Relaxed structures: F-43m AlAs(111)B on P21/m Zn3Mo2O9(001)

8 cells of AlAs(111)B on 2 of Zn3Mo2O9(001), with [10-1] along [100]; the film is strained by +2.2% and −3.7% in the plane and +0.4% along its normal. The learned potential PET-MAD placed the film on the substrate, for up to three pairs of terminations. DFT then relaxed up to 6 Å on each side of the interface, with the rest of the substrate held and the rest of the film rigid, and the same atoms of each slab alone.

The interface (56 Al, 56 As, 24 Mo, 108 O and 36 Zn atoms), relaxed in r2SCAN+rVV10:
280
Lattice="0 7.7214 0 -14.1818 0 0 0 0 57.6" pbc="T T F"
O -8.863 0.203 7.164
O -1.772 0.203 7.164
O -13.928 2.396 7.517
O -10.89 2.394 7.51
O -6.838 2.396 7.517
O -3.799 2.394 7.51
O -10.39 5.528 7.515
O -7.338 5.529 7.518
O -3.299 5.528 7.515
O -0.247 5.529 7.518
Zn -8.866 2.044 7.696
Zn -1.775 2.044 7.696
O -12.41 7.71 7.744
O -5.319 7.71 7.744
Zn -12.41 5.798 7.857
Zn -5.32 5.798 7.857
Mo -8.864 6.35 7.959
Mo -1.773 6.35 7.959
Mo -12.408 1.704 8.151
Mo -5.318 1.704 8.151
O -8.872 2.271 9.588
O -1.781 2.271 9.588
O -12.403 5.024 9.615
O -5.313 5.024 9.615
O -8.866 6.626 9.7
O -1.776 6.626 9.7
O -12.405 1.819 9.911
O -5.315 1.819 9.911
Mo -8.863 2.496 11.317
Mo -1.772 2.496 11.317
Mo -12.407 5.426 11.327
Mo -5.316 5.426 11.327
O -8.856 4.222 11.615
O -1.766 4.222 11.615
Zn -8.864 6.159 11.595
Zn -1.773 6.159 11.595
O -13.838 6.393 11.74
O -10.977 6.393 11.742
O -6.747 6.393 11.74
O -3.886 6.393 11.742
Zn -12.409 1.985 11.859
Zn -5.318 1.985 11.859
O -10.304 1.727 12.012
O -7.421 1.722 12.004
O -3.213 1.727 12.012
O -0.33 1.722 12.004
O -12.409 3.917 12.227
O -5.318 3.917 12.227
Zn -10.636 0.067 13.405
Zn -7.091 0.067 13.405
Zn -3.545 0.067 13.405
Zn 0 0.067 13.405
O -8.864 7.024 13.359
O -1.773 7.024 13.359
O -12.409 0.83 13.451
O -5.318 0.83 13.451
O -8.864 3.938 14.583
O -1.773 3.938 14.583
Zn -8.864 5.861 14.926
Zn -1.773 5.861 14.926
O -13.841 6.18 14.887
O -10.977 6.18 14.887
O -6.75 6.18 14.887
O -3.886 6.18 14.887
O -10.296 1.468 15.052
O -7.431 1.468 15.052
O -3.205 1.468 15.052
O -0.34 1.468 15.052
Zn -12.409 1.767 15.161
Zn -5.318 1.767 15.161
O -12.409 3.695 15.335
O -5.318 3.695 15.335
Mo -8.864 2.427 15.492
Mo -1.773 2.427 15.492
Mo -12.409 5.428 15.629
Mo -5.318 5.428 15.629
O -8.864 5.999 16.862
O -1.773 5.999 16.862
O -12.409 1.165 17.019
O -5.318 1.165 17.019
O -8.864 2.796 17.21
O -1.773 2.796 17.21
O -12.409 5.683 17.366
O -5.318 5.683 17.366
Mo -8.864 6.253 18.6
Mo -1.773 6.253 18.6
Mo -12.409 1.534 18.737
Mo -5.318 1.534 18.737
O -8.864 0.266 18.894
O -1.773 0.266 18.894
Zn -8.864 2.194 19.067
Zn -1.773 2.194 19.067
O -13.841 2.492 19.177
O -10.976 2.492 19.177
O -6.751 2.492 19.177
O -3.886 2.492 19.177
O -10.296 5.502 19.342
O -7.432 5.502 19.342
O -3.205 5.502 19.342
O -0.341 5.502 19.342
Zn -12.409 5.821 19.303
Zn -5.318 5.821 19.303
O -12.409 0.023 19.645
O -5.318 0.023 19.645
O -8.864 3.13 20.777
O -1.773 3.13 20.777
Zn -10.636 3.894 20.824
Zn -7.091 3.894 20.824
Zn -3.545 3.894 20.824
Zn 0 3.894 20.824
O -12.409 4.658 20.87
O -5.318 4.658 20.87
O -8.864 0.044 22.002
O -1.773 0.044 22.002
Zn -8.864 1.967 22.345
Zn -1.773 1.967 22.345
O -13.841 2.286 22.305
O -10.977 2.286 22.305
O -6.75 2.286 22.305
O -3.886 2.286 22.305
O -10.296 5.296 22.47
O -7.431 5.296 22.47
O -3.205 5.296 22.47
O -0.34 5.296 22.47
Zn -12.409 5.594 22.58
Zn -5.318 5.594 22.58
O -12.409 7.522 22.753
O -5.318 7.522 22.753
Mo -8.864 6.254 22.91
Mo -1.773 6.254 22.91
Mo -12.409 1.534 23.047
Mo -5.318 1.534 23.047
O -1.88 2.101 24.311
O -8.758 2.157 24.286
O -12.141 5.039 24.447
O -5.285 4.951 24.443
O -1.837 6.62 24.626
O -8.812 6.725 24.6
O -12.436 1.812 24.767
O -5.371 1.804 24.774
Mo -9.011 2.609 25.964
O -9.38 4.312 26.041
Mo -1.9 2.326 26.056
Mo -5.256 5.167 26.184
Mo -12.286 5.32 26.177
O -1.964 4.057 26.398
Zn -1.617 5.984 26.441
O -13.809 6.138 26.403
Zn -8.977 6.275 26.457
O -10.314 1.681 26.637
Zn -5.244 1.806 26.659
Zn -12.432 1.857 26.732
O -4.019 6.325 26.691
O -0.451 1.648 26.755
O -6.9 5.618 26.77
O -3.241 1.423 26.853
O -10.927 6.323 26.874
O -7.538 2.269 27.004
O -4.894 3.673 27.005
O -12.408 3.781 26.996
O -5.722 0.487 27.944
O -12.544 0.532 28.009
O -8.484 7.451 27.965
O -1.75 6.866 28.147
Zn -3.802 7.705 28.249
Al -7.346 1.045 28.31
Zn -10.854 7.571 28.486
Zn -0.145 0.415 28.566
Zn -7.206 6.082 28.644
Al -2.009 5.873 29.577
As -10.662 3.764 30.344
As -3.421 3.944 30.441
As -0.019 1.845 30.599
As -7.134 1.877 30.612
As -3.508 7.674 30.716
As -14.14 5.706 30.781
As -10.572 7.651 30.814
As -7.048 5.645 30.889
Al -11.837 1.931 31.447
Al -4.775 1.991 31.379
Al -8.516 3.742 31.477
Al -11.677 5.611 31.503
Al -1.209 3.733 31.582
Al -4.702 5.703 31.59
Al -8.265 7.655 31.604
Al -1.095 7.72 31.688
As -11.894 1.885 33.943
As -4.784 1.902 33.877
As -8.341 3.803 33.952
As -1.252 3.799 34.012
As -11.892 5.731 33.964
As -4.781 5.742 34.017
As -8.325 7.674 34.031
As -1.257 7.67 34.075
Al -9.568 1.88 34.816
Al -2.477 1.88 34.816
Al -13.114 3.81 34.816
Al -6.023 3.81 34.816
Al -9.568 5.74 34.816
Al -2.477 5.74 34.816
Al -13.114 7.671 34.816
Al -6.023 7.671 34.816
As -9.531 1.88 37.27
As -2.44 1.88 37.27
As -13.076 3.81 37.27
As -5.985 3.81 37.27
As -9.531 5.74 37.27
As -2.44 5.74 37.27
As -13.076 7.671 37.27
As -5.985 7.671 37.27
Al -7.204 1.88 38.101
Al -0.114 1.88 38.101
Al -10.75 3.81 38.101
Al -3.659 3.81 38.101
Al -7.204 5.74 38.101
Al -0.114 5.74 38.101
Al -10.75 7.671 38.101
Al -3.659 7.671 38.101
As -7.167 1.88 40.555
As -0.076 1.88 40.555
As -10.713 3.81 40.555
As -3.622 3.81 40.555
As -7.167 5.74 40.555
As -0.076 5.74 40.555
As -10.713 7.671 40.555
As -3.622 7.671 40.555
Al -11.932 1.88 41.387
Al -4.841 1.88 41.387
Al -8.386 3.81 41.387
Al -1.295 3.81 41.387
Al -11.932 5.74 41.387
Al -4.841 5.74 41.387
Al -8.386 7.671 41.387
Al -1.295 7.671 41.387
As -11.894 1.88 43.84
As -4.803 1.88 43.84
As -8.349 3.81 43.84
As -1.258 3.81 43.84
As -11.894 5.74 43.84
As -4.803 5.74 43.84
As -8.349 7.671 43.84
As -1.258 7.671 43.84
Al -9.568 1.88 44.672
Al -2.477 1.88 44.672
Al -13.114 3.81 44.672
Al -6.023 3.81 44.672
Al -9.568 5.74 44.672
Al -2.477 5.74 44.672
Al -13.114 7.671 44.672
Al -6.023 7.671 44.672
As -9.599 1.88 47.122
As -2.516 1.88 47.114
As -13.137 3.823 47.118
As -6.046 3.798 47.119
As -9.607 5.74 47.114
As -2.508 5.741 47.122
As -13.137 7.659 47.119
As -6.046 7.683 47.118
Al -0.186 1.882 47.889
Al -7.277 5.742 47.889
Al -7.277 1.879 48.006
Al -10.826 3.815 48.007
Al -3.735 3.805 48.006
Al -0.186 5.74 48.006
Al -10.826 7.666 48.006
Al -3.735 7.676 48.007
As -0.216 1.876 50.393
As -7.307 5.737 50.393
Al -8.622 0.09 50.5
As -3.881 0.219 50.47
Al -11.893 1.879 50.509
As -7.069 1.872 50.481
As -3.884 3.536 50.468
Al -8.616 3.659 50.502
Al -1.531 3.951 50.5
As -10.972 4.08 50.47
As -14.16 5.732 50.481
Al -4.802 5.739 50.509
As -10.975 7.396 50.468
Al -1.525 7.52 50.502

The strained slab of F-43m AlAs(111)B alone (56 Al and 56 As atoms), relaxed in r2SCAN+rVV10:
112
Lattice="0 7.7214 0 -14.1818 0 0 0 0 34.56" pbc="T T F"
Al -9.347 2.014 6.945
Al -2.257 2.014 6.946
As -14.18 5.874 7.504
As -7.09 5.874 7.503
As -10.527 0.08 7.739
As -3.436 0.08 7.74
As -10.527 3.947 7.74
As -3.436 3.947 7.742
As -7.104 2.013 7.801
As -0.013 2.013 7.8
Al -11.986 5.875 8.505
Al -4.896 5.874 8.505
Al -11.771 2.013 8.655
Al -4.681 2.013 8.655
Al -8.173 4.076 8.719
Al -1.081 4.075 8.719
Al -8.173 7.672 8.718
Al -1.082 7.672 8.718
As -11.823 5.873 11.002
As -4.732 5.873 11.002
As -8.286 0.077 11.143
As -1.195 0.077 11.143
As -11.852 2.012 11.094
As -4.761 2.012 11.094
As -8.286 3.948 11.144
As -1.195 3.948 11.144
Al -13.064 0.082 11.925
Al -5.973 0.082 11.925
Al -9.519 2.012 11.925
Al -2.428 2.012 11.925
Al -13.064 3.942 11.925
Al -5.973 3.942 11.925
Al -9.519 5.873 11.925
Al -2.428 5.873 11.925
As -13.027 0.082 14.379
As -5.936 0.082 14.379
As -9.481 2.012 14.379
As -2.391 2.012 14.379
As -13.027 3.943 14.379
As -5.936 3.943 14.379
As -9.481 5.873 14.379
As -2.391 5.873 14.379
Al -10.701 0.082 15.211
Al -3.61 0.082 15.211
Al -7.155 2.012 15.211
Al -0.065 2.012 15.211
Al -10.701 3.942 15.211
Al -3.61 3.942 15.211
Al -7.155 5.873 15.211
Al -0.065 5.873 15.211
As -10.663 0.082 17.665
As -3.572 0.082 17.665
As -7.118 2.012 17.665
As -0.027 2.012 17.665
As -10.663 3.943 17.665
As -3.572 3.943 17.665
As -7.118 5.873 17.665
As -0.027 5.873 17.665
Al -8.337 0.082 18.496
Al -1.246 0.082 18.496
Al -11.883 2.012 18.496
Al -4.792 2.012 18.496
Al -8.337 3.942 18.496
Al -1.246 3.942 18.496
Al -11.883 5.873 18.496
Al -4.792 5.873 18.496
As -8.3 0.082 20.95
As -1.209 0.082 20.95
As -11.845 2.012 20.95
As -4.754 2.012 20.95
As -8.3 3.943 20.95
As -1.209 3.943 20.95
As -11.845 5.873 20.95
As -4.754 5.873 20.95
Al -13.064 0.082 21.782
Al -5.973 0.082 21.782
Al -9.519 2.012 21.782
Al -2.428 2.012 21.782
Al -13.064 3.942 21.782
Al -5.973 3.942 21.782
Al -9.519 5.873 21.782
Al -2.428 5.873 21.782
As -13.088 0.07 24.228
As -5.997 0.095 24.227
As -9.55 2.013 24.232
As -2.467 2.012 24.224
As -5.997 3.93 24.228
As -13.087 3.955 24.227
As -9.557 5.873 24.224
As -2.459 5.873 24.232
Al -0.137 2.014 24.999
Al -7.228 5.875 24.999
Al -10.777 0.077 25.115
Al -3.686 0.087 25.117
Al -7.228 2.012 25.116
Al -10.777 3.947 25.117
Al -3.686 3.938 25.115
Al -0.137 5.872 25.116
As -0.167 2.009 27.503
As -7.258 5.869 27.503
Al -8.573 0.222 27.61
As -3.832 0.352 27.579
Al -11.844 2.011 27.619
As -7.02 2.004 27.591
As -3.835 3.668 27.577
Al -8.567 3.792 27.612
Al -1.482 4.083 27.61
As -10.923 4.212 27.579
As -14.111 5.865 27.591
Al -4.753 5.872 27.619
As -10.926 7.529 27.577
Al -1.476 7.653 27.612

The interface (56 Al, 56 As, 24 Mo, 108 O and 36 Zn atoms), relaxed in r2SCAN+rVV10:
280
Lattice="0 7.7214 0 -14.1818 0 0 0 0 56" pbc="T T F"
O -8.866 3.381 6.605
O -1.775 3.381 6.605
O -12.411 4.559 6.681
O -5.32 4.559 6.681
Zn -10.638 3.959 6.762
Zn -7.092 3.959 6.763
Zn -3.547 3.959 6.762
Zn -0.001 3.959 6.763
O -8.87 0.161 7.731
O -1.779 0.161 7.731
Zn -8.865 2.074 8.036
Zn -1.774 2.074 8.036
O -13.85 2.291 8.035
O -10.969 2.291 8.036
O -6.759 2.291 8.035
O -3.878 2.291 8.036
O -10.307 5.458 8.247
O -7.424 5.463 8.242
O -3.216 5.458 8.247
O -0.333 5.463 8.242
Zn -12.412 5.648 8.284
Zn -5.321 5.648 8.284
O -12.409 7.57 8.439
O -5.319 7.57 8.439
Mo -8.867 6.405 8.675
Mo -1.776 6.405 8.675
Mo -12.41 1.564 8.777
Mo -5.319 1.564 8.777
O -8.865 2.199 10.002
O -1.774 2.199 10.002
O -12.408 5.049 10.164
O -5.317 5.049 10.164
O -8.865 6.798 10.385
O -1.774 6.798 10.385
O -12.41 1.802 10.511
O -5.319 1.802 10.511
Mo -8.864 2.426 11.737
Mo -1.773 2.426 11.737
Mo -12.409 5.428 11.874
Mo -5.318 5.428 11.874
O -8.864 4.16 12.031
O -1.773 4.16 12.031
Zn -8.864 6.088 12.204
Zn -1.773 6.088 12.204
O -13.841 6.386 12.314
O -10.976 6.386 12.314
O -6.751 6.386 12.314
O -3.886 6.386 12.314
Zn -12.409 1.994 12.439
Zn -5.318 1.994 12.439
O -10.296 1.674 12.479
O -7.432 1.674 12.479
O -3.205 1.674 12.479
O -0.341 1.674 12.479
O -12.409 3.917 12.782
O -5.318 3.917 12.782
O -8.864 7.024 13.914
O -1.773 7.024 13.914
Zn -10.636 0.067 13.961
Zn -7.091 0.067 13.961
Zn -3.545 0.067 13.961
Zn 0 0.067 13.961
O -12.409 0.83 14.007
O -5.318 0.83 14.007
O -8.864 3.938 15.139
O -1.773 3.938 15.139
O -13.841 6.18 15.442
O -10.977 6.18 15.442
O -6.75 6.18 15.442
O -3.886 6.18 15.442
Zn -8.864 5.861 15.482
Zn -1.773 5.861 15.482
O -10.296 1.468 15.607
O -7.431 1.468 15.607
O -3.205 1.468 15.607
O -0.34 1.468 15.607
Zn -12.409 1.767 15.717
Zn -5.318 1.767 15.717
O -12.409 3.695 15.89
O -5.318 3.695 15.89
Mo -8.864 2.427 16.047
Mo -1.773 2.427 16.047
Mo -12.409 5.428 16.184
Mo -5.318 5.428 16.184
O -8.864 5.999 17.418
O -1.773 5.999 17.418
O -12.409 1.165 17.574
O -5.318 1.165 17.574
O -8.864 2.796 17.765
O -1.773 2.796 17.765
O -12.409 5.683 17.922
O -5.318 5.683 17.922
Mo -8.864 6.253 19.155
Mo -1.773 6.253 19.155
Mo -12.409 1.534 19.292
Mo -5.318 1.534 19.292
O -8.864 0.266 19.449
O -1.773 0.266 19.449
Zn -8.864 2.194 19.623
Zn -1.773 2.194 19.623
O -13.841 2.492 19.733
O -10.976 2.492 19.733
O -6.751 2.492 19.733
O -3.886 2.492 19.733
O -10.296 5.502 19.898
O -7.432 5.502 19.898
O -3.205 5.502 19.898
O -0.341 5.502 19.898
Zn -12.409 5.821 19.858
Zn -5.318 5.821 19.858
O -12.409 0.023 20.201
O -5.318 0.023 20.201
O -8.864 3.13 21.333
O -1.773 3.13 21.333
Zn -10.636 3.894 21.379
Zn -7.091 3.894 21.379
Zn -3.545 3.894 21.379
Zn 0 3.894 21.379
O -12.409 4.658 21.425
O -5.318 4.658 21.425
O -8.864 0.044 22.557
O -1.773 0.044 22.557
O -10.977 2.155 22.661
Zn -8.817 1.94 22.843
Zn -1.765 1.924 22.828
O -6.724 2.215 22.865
O -3.873 2.162 22.956
O -13.748 2.288 22.966
O -10.34 5.304 22.986
O -3.22 5.295 22.953
O -7.494 5.276 23.072
O -0.328 5.365 23.088
Zn -12.429 5.632 23.134
O -5.349 7.408 23.145
Zn -5.351 5.47 23.208
Mo -8.919 6.254 23.474
Mo -1.824 6.254 23.474
O -12.356 7.533 23.534
Mo -5.333 1.378 23.598
Mo -12.285 1.561 23.676
O -1.679 3.163 24.356
O -8.967 2.416 24.7
O -5.419 4.757 24.998
O -12.389 5 25.009
O -9.016 6.624 25.186
O -2.029 6.667 25.157
O -11.79 2.031 25.336
O -5.413 1.375 25.356
O -0.06 1.35 25.704
Mo -1.124 2.753 25.941
Mo -9.066 2.668 26.421
O -9.886 4.225 26.63
Mo -5.446 5.151 26.73
Mo -12.788 5.304 26.682
O -2.418 1.816 26.806
O -14.124 6.35 26.782
O -7.377 2.825 26.858
O -13.683 3.568 26.855
O -1.971 4.31 26.859
O -7.032 5.89 26.947
O -4.245 6.375 26.936
O -9.874 1.138 27.029
Zn -12.745 1.778 27.011
Zn -8.956 5.913 27.044
Zn -2.117 6.298 27.091
O -11.414 6.494 27.105
Zn -5.734 1.725 27.214
O -4.666 3.437 27.215
Al -3.036 3.218 27.739
Al -10.756 0.061 28.046
As -12.643 1.066 29.391
As -5.633 1.106 29.514
As -9.107 3.014 29.508
As -12.641 4.897 29.45
As -2.07 6.848 29.469
As -5.612 4.955 29.583
As -9.158 6.753 29.555
As -2.146 3.004 29.92
Al -13.912 3.064 30.35
Al -13.945 6.79 30.293
Al -3.346 0.978 30.432
Al -6.841 3.041 30.435
Al -10.392 4.816 30.448
Al -6.774 6.881 30.375
Al -10.239 1.19 30.519
Al -3.351 5.034 30.53
As -13.963 2.975 32.824
As -13.97 6.856 32.795
As -6.906 6.86 32.842
As -10.443 1.043 32.909
As -3.356 1.032 32.885
As -6.887 2.987 32.889
As -10.442 4.917 32.889
As -3.345 4.934 32.949
Al -8.122 1.055 33.704
Al -1.031 1.055 33.704
Al -11.667 2.986 33.704
Al -4.576 2.986 33.704
Al -8.122 4.916 33.704
Al -1.031 4.916 33.704
Al -11.667 6.846 33.704
Al -4.576 6.846 33.704
As -8.084 1.055 36.158
As -0.993 1.055 36.158
As -11.63 2.986 36.158
As -4.539 2.986 36.158
As -8.084 4.916 36.158
As -0.993 4.916 36.158
As -11.63 6.846 36.158
As -4.539 6.846 36.158
Al -12.849 1.055 36.989
Al -5.758 1.055 36.989
Al -9.303 2.986 36.989
Al -2.212 2.986 36.989
Al -12.849 4.916 36.989
Al -5.758 4.916 36.989
Al -9.303 6.846 36.989
Al -2.212 6.846 36.989
As -12.811 1.055 39.443
As -5.72 1.055 39.443
As -9.266 2.986 39.443
As -2.175 2.986 39.443
As -12.811 4.916 39.443
As -5.72 4.916 39.443
As -9.266 6.846 39.443
As -2.175 6.846 39.443
Al -10.485 1.055 40.275
Al -3.394 1.055 40.275
Al -14.031 2.986 40.275
Al -6.94 2.986 40.275
Al -10.485 4.916 40.275
Al -3.394 4.916 40.275
Al -14.031 6.846 40.275
Al -6.94 6.846 40.275
As -10.448 1.055 42.728
As -3.357 1.055 42.728
As -13.993 2.986 42.728
As -6.902 2.986 42.728
As -10.448 4.916 42.728
As -3.357 4.916 42.728
As -13.993 6.846 42.728
As -6.902 6.846 42.728
Al -8.122 1.055 43.56
Al -1.031 1.055 43.56
Al -11.667 2.986 43.56
Al -4.576 2.986 43.56
Al -8.122 4.916 43.56
Al -1.031 4.916 43.56
Al -11.667 6.846 43.56
Al -4.576 6.846 43.56
As -8.153 1.056 46.01
As -1.069 1.055 46.002
As -11.69 2.998 46.006
As -4.6 2.974 46.007
As -8.16 4.916 46.002
As -1.062 4.916 46.01
As -11.691 6.834 46.007
As -4.599 6.859 46.006
Al -12.922 1.057 46.777
Al -5.831 4.918 46.777
Al -5.831 1.055 46.894
Al -9.379 2.99 46.895
Al -2.288 2.981 46.894
Al -12.922 4.915 46.894
Al -9.379 6.842 46.894
Al -2.288 6.851 46.895
As -12.951 1.052 49.281
As -5.86 4.912 49.281
As -5.623 1.047 49.37
Al -10.447 1.054 49.397
As -2.437 2.711 49.356
Al -7.169 2.835 49.39
Al -0.085 3.126 49.388
As -9.525 3.255 49.358
As -12.714 4.908 49.37
Al -3.356 4.915 49.397
As -9.528 6.572 49.356
Al -0.079 6.696 49.39
Al -7.176 6.987 49.388
As -2.434 7.116 49.358

The interface (56 Al, 56 As, 24 Mo, 108 O and 36 Zn atoms), relaxed in r2SCAN+rVV10:
280
Lattice="0 7.7214 0 -14.1818 0 0 0 0 60.48" pbc="T T F"
O -12.408 5.267 7.519
O -5.317 5.267 7.519
O -8.872 1.805 7.581
O -1.781 1.805 7.581
O -8.862 4.227 9.023
O -1.771 4.227 9.023
Mo -8.865 2.444 9.138
Mo -1.774 2.444 9.138
Mo -12.408 5.644 9.157
Mo -5.318 5.644 9.157
O -13.942 6.542 9.563
O -10.874 6.542 9.564
O -6.851 6.542 9.563
O -3.783 6.542 9.564
Zn -8.864 5.953 9.733
Zn -1.774 5.953 9.733
O -10.379 1.856 9.96
O -7.347 1.854 9.954
O -3.289 1.856 9.96
O -0.256 1.854 9.954
O -12.409 4.128 10.094
O -5.318 4.128 10.094
Zn -12.41 2.271 10.199
Zn -5.319 2.271 10.199
Zn -10.625 0.105 11.265
Zn -7.106 0.112 11.263
Zn -3.534 0.105 11.265
Zn -0.015 0.112 11.263
O -8.863 7.033 11.329
O -1.772 7.033 11.329
O -12.408 0.823 11.457
O -5.317 0.823 11.457
O -8.866 3.938 12.526
O -1.775 3.938 12.526
O -13.836 6.164 12.833
O -10.98 6.163 12.832
O -6.746 6.164 12.833
O -3.89 6.163 12.832
Zn -8.865 5.869 12.893
Zn -1.774 5.869 12.893
O -10.293 1.473 13.018
O -7.434 1.477 13.014
O -3.202 1.473 13.018
O -0.343 1.477 13.014
Zn -12.409 1.754 13.158
Zn -5.318 1.754 13.158
O -12.409 3.695 13.291
O -5.318 3.695 13.291
Mo -8.864 2.427 13.448
Mo -1.773 2.427 13.448
Mo -12.409 5.428 13.585
Mo -5.318 5.428 13.585
O -8.864 5.999 14.819
O -1.773 5.999 14.819
O -12.409 1.165 14.975
O -5.318 1.165 14.975
O -8.864 2.796 15.166
O -1.773 2.796 15.166
O -12.409 5.683 15.323
O -5.318 5.683 15.323
Mo -8.864 6.253 16.556
Mo -1.773 6.253 16.556
Mo -12.409 1.534 16.693
Mo -5.318 1.534 16.693
O -8.864 0.266 16.85
O -1.773 0.266 16.85
Zn -8.864 2.194 17.024
Zn -1.773 2.194 17.024
O -13.841 2.492 17.133
O -10.976 2.492 17.133
O -6.751 2.492 17.133
O -3.886 2.492 17.133
O -10.296 5.502 17.299
O -7.432 5.502 17.299
O -3.205 5.502 17.299
O -0.341 5.502 17.299
Zn -12.409 5.821 17.259
Zn -5.318 5.821 17.259
O -12.409 0.023 17.602
O -5.318 0.023 17.602
O -8.864 3.13 18.734
O -1.773 3.13 18.734
Zn -10.636 3.894 18.78
Zn -7.091 3.894 18.78
Zn -3.545 3.894 18.78
Zn 0 3.894 18.78
O -12.409 4.658 18.826
O -5.318 4.658 18.826
O -8.864 0.044 19.958
O -1.773 0.044 19.958
Zn -8.864 1.967 20.301
Zn -1.773 1.967 20.301
O -13.841 2.286 20.261
O -10.977 2.286 20.261
O -6.75 2.286 20.261
O -3.886 2.286 20.261
O -10.296 5.296 20.426
O -7.431 5.296 20.426
O -3.205 5.296 20.426
O -0.34 5.296 20.426
Zn -12.409 5.594 20.536
Zn -5.318 5.594 20.536
O -12.409 7.522 20.71
O -5.318 7.522 20.71
Mo -8.864 6.254 20.867
Mo -1.773 6.254 20.867
Mo -12.409 1.534 21.004
Mo -5.318 1.534 21.004
O -8.864 2.105 22.237
O -1.773 2.105 22.237
O -12.409 4.992 22.394
O -5.318 4.992 22.394
O -8.864 6.623 22.585
O -1.773 6.623 22.585
O -12.409 1.789 22.741
O -5.318 1.789 22.741
Mo -8.864 2.359 23.975
Mo -1.773 2.359 23.975
Mo -12.409 5.361 24.112
Mo -5.318 5.361 24.112
O -8.846 4.092 24.272
O -1.776 4.082 24.381
Zn -8.855 6.024 24.406
Zn -1.76 6.03 24.393
O -13.846 6.339 24.49
O -3.88 6.315 24.543
Zn -12.456 1.938 24.647
O -10.977 6.308 24.575
O -6.745 6.321 24.578
O -10.307 1.633 24.721
O -7.443 1.601 24.725
O -3.195 1.59 24.718
O -0.362 1.584 24.726
Zn -5.335 1.922 24.657
O -5.305 3.85 25.039
O -12.436 3.852 25.039
Zn -10.6 0.08 26.136
O -8.89 6.959 26.11
Zn -3.524 0.019 26.238
O -12.395 0.758 26.193
O -5.304 0.763 26.232
O -1.771 6.885 26.172
Zn -14.147 7.631 26.245
Zn -7.073 7.667 26.257
O -8.873 3.723 27.331
O -13.522 5.925 27.316
Zn -2.077 5.457 27.353
Zn -8.87 5.623 27.514
O -3.96 5.983 27.622
Zn -12.419 1.826 27.793
Zn -5.256 1.868 27.803
O -6.93 6.034 27.758
O -0.204 1.242 27.932
O -10.377 1.321 27.902
O -7.363 1.309 27.856
O -3.24 1.36 27.93
O -1.601 3.83 28.008
O -10.751 5.967 28.079
Mo -8.852 2.219 28.269
Mo -1.69 2.114 28.538
O -12.336 3.567 28.51
O -5.457 3.573 28.527
Mo -12.368 5.339 28.495
Mo -5.422 5.359 28.526
O -8.779 2.558 30.016
O -5.367 5.906 30.113
O -12.91 5.976 30.066
O -1.65 2.08 30.212
Al -8.514 2.387 31.748
Al -13.172 6.144 31.84
As -3.747 2.33 32.626
As -10.899 6.182 32.843
As -0.069 0.356 32.897
As -7.346 0.516 32.931
As -0.083 4.261 32.948
As -7.333 4.172 32.981
As -10.65 2.328 33.054
As -3.708 6.187 33.055
Al -1.529 2.306 33.625
Al -4.89 0.498 33.716
Al -4.88 4.16 33.734
Al -8.539 6.204 33.684
Al -11.961 0.405 33.882
Al -11.958 4.239 33.899
Al -1.379 6.183 33.881
Al -8.445 2.328 34.275
As -4.972 0.398 36.241
As -1.401 2.322 36.172
As -8.517 6.191 36.199
As -12.033 0.406 36.319
As -12.031 4.247 36.33
As -4.968 4.254 36.251
As -1.405 6.187 36.334
As -8.488 2.325 36.589
Al -9.729 0.396 37.127
Al -2.638 0.396 37.127
Al -13.274 2.326 37.127
Al -6.183 2.326 37.127
Al -9.729 4.257 37.127
Al -2.638 4.257 37.127
Al -13.274 6.187 37.127
Al -6.183 6.187 37.127
As -9.691 0.396 39.581
As -2.6 0.396 39.581
As -13.237 2.326 39.581
As -6.146 2.326 39.581
As -9.691 4.257 39.581
As -2.6 4.257 39.581
As -13.237 6.187 39.581
As -6.146 6.187 39.581
Al -7.365 0.396 40.413
Al -0.274 0.396 40.413
Al -10.911 2.326 40.413
Al -3.82 2.326 40.413
Al -7.365 4.257 40.413
Al -0.274 4.257 40.413
Al -10.911 6.187 40.413
Al -3.82 6.187 40.413
As -7.328 0.396 42.866
As -0.237 0.396 42.866
As -10.873 2.326 42.866
As -3.782 2.326 42.866
As -7.328 4.257 42.866
As -0.237 4.257 42.866
As -10.873 6.187 42.866
As -3.782 6.187 42.866
Al -12.092 0.396 43.698
Al -5.002 0.396 43.698
Al -8.547 2.326 43.698
Al -1.456 2.326 43.698
Al -12.092 4.257 43.698
Al -5.002 4.257 43.698
Al -8.547 6.187 43.698
Al -1.456 6.187 43.698
As -12.055 0.396 46.152
As -4.964 0.396 46.152
As -8.51 2.326 46.152
As -1.419 2.326 46.152
As -12.055 4.257 46.152
As -4.964 4.257 46.152
As -8.51 6.187 46.152
As -1.419 6.187 46.152
Al -9.729 0.396 46.984
Al -2.638 0.396 46.984
Al -13.274 2.326 46.984
Al -6.183 2.326 46.984
Al -9.729 4.257 46.984
Al -2.638 4.257 46.984
Al -13.274 6.187 46.984
Al -6.183 6.187 46.984
As -9.752 0.409 49.429
As -2.662 0.384 49.43
As -13.305 2.327 49.434
As -6.222 2.326 49.426
As -9.752 4.245 49.43
As -2.661 4.269 49.429
As -13.313 6.187 49.426
As -6.214 6.187 49.434
Al -3.893 2.328 50.201
Al -10.983 6.189 50.201
Al -7.441 0.401 50.319
Al -0.35 0.391 50.317
Al -10.983 2.326 50.318
Al -7.441 4.252 50.317
Al -0.35 4.261 50.319
Al -3.892 6.186 50.318
As -3.922 2.323 52.705
As -11.013 6.183 52.705
As -0.499 0.122 52.779
Al -5.231 0.245 52.814
Al -12.328 0.536 52.812
As -7.587 0.666 52.781
As -10.775 2.318 52.793
Al -1.417 2.325 52.821
As -7.59 3.982 52.779
Al -12.322 4.106 52.814
Al -5.238 4.397 52.812
As -0.496 4.526 52.781
Al -8.508 6.186 52.821
As -3.684 6.179 52.793
